Relaxed surfaces of InKHf2N4 (R-3m)

Miller indices refer to the conventional cell with roughly a = 3.3 Å, c = 35.1 Å. A slab's termination, or an adsorbate's site, needn't be the most stable one. Unless it was free, the lattice is the bulk crystal's, which may come from another functional.

A (0001) slab (4 Hf, 2 In, 2 K and 8 N atoms), relaxed in r2SCAN:
16
Lattice="3.2737 0 0 0 5.6702 0 0 0 27.282" pbc="T T F"
K 0 5.592 8.024
N 1.637 0.915 9.914
N 0 3.812 9.968
Hf 0 1.913 10.82
Hf 1.637 4.714 10.924
N 0 0.003 12.303
N 1.637 2.825 12.27
In 1.637 0.945 13.641
In 0 3.78 13.641
N 0 1.887 14.979
N 1.637 4.735 15.012
Hf 1.637 2.847 16.358
Hf 0 5.647 16.462
N 0 3.749 17.314
N 1.637 0.975 17.368
K 0 1.968 19.258

A (0001) slab (2 Hf, 1 In, 1 K and 4 N atoms), relaxed in r2SCAN with the first 3 atoms held:
8
Lattice="3.2737 0 0 -1.6368 2.8351 0 0 0 25.1346" pbc="T T F"
Hf 0 1.89 10.881
N 0 0 12.283
In 1.637 0.945 13.641
K 0 0 7.909
N 1.637 0.945 9.847
N 0 1.89 14.887
Hf 0 0 16.453
N 1.637 0.945 17.199
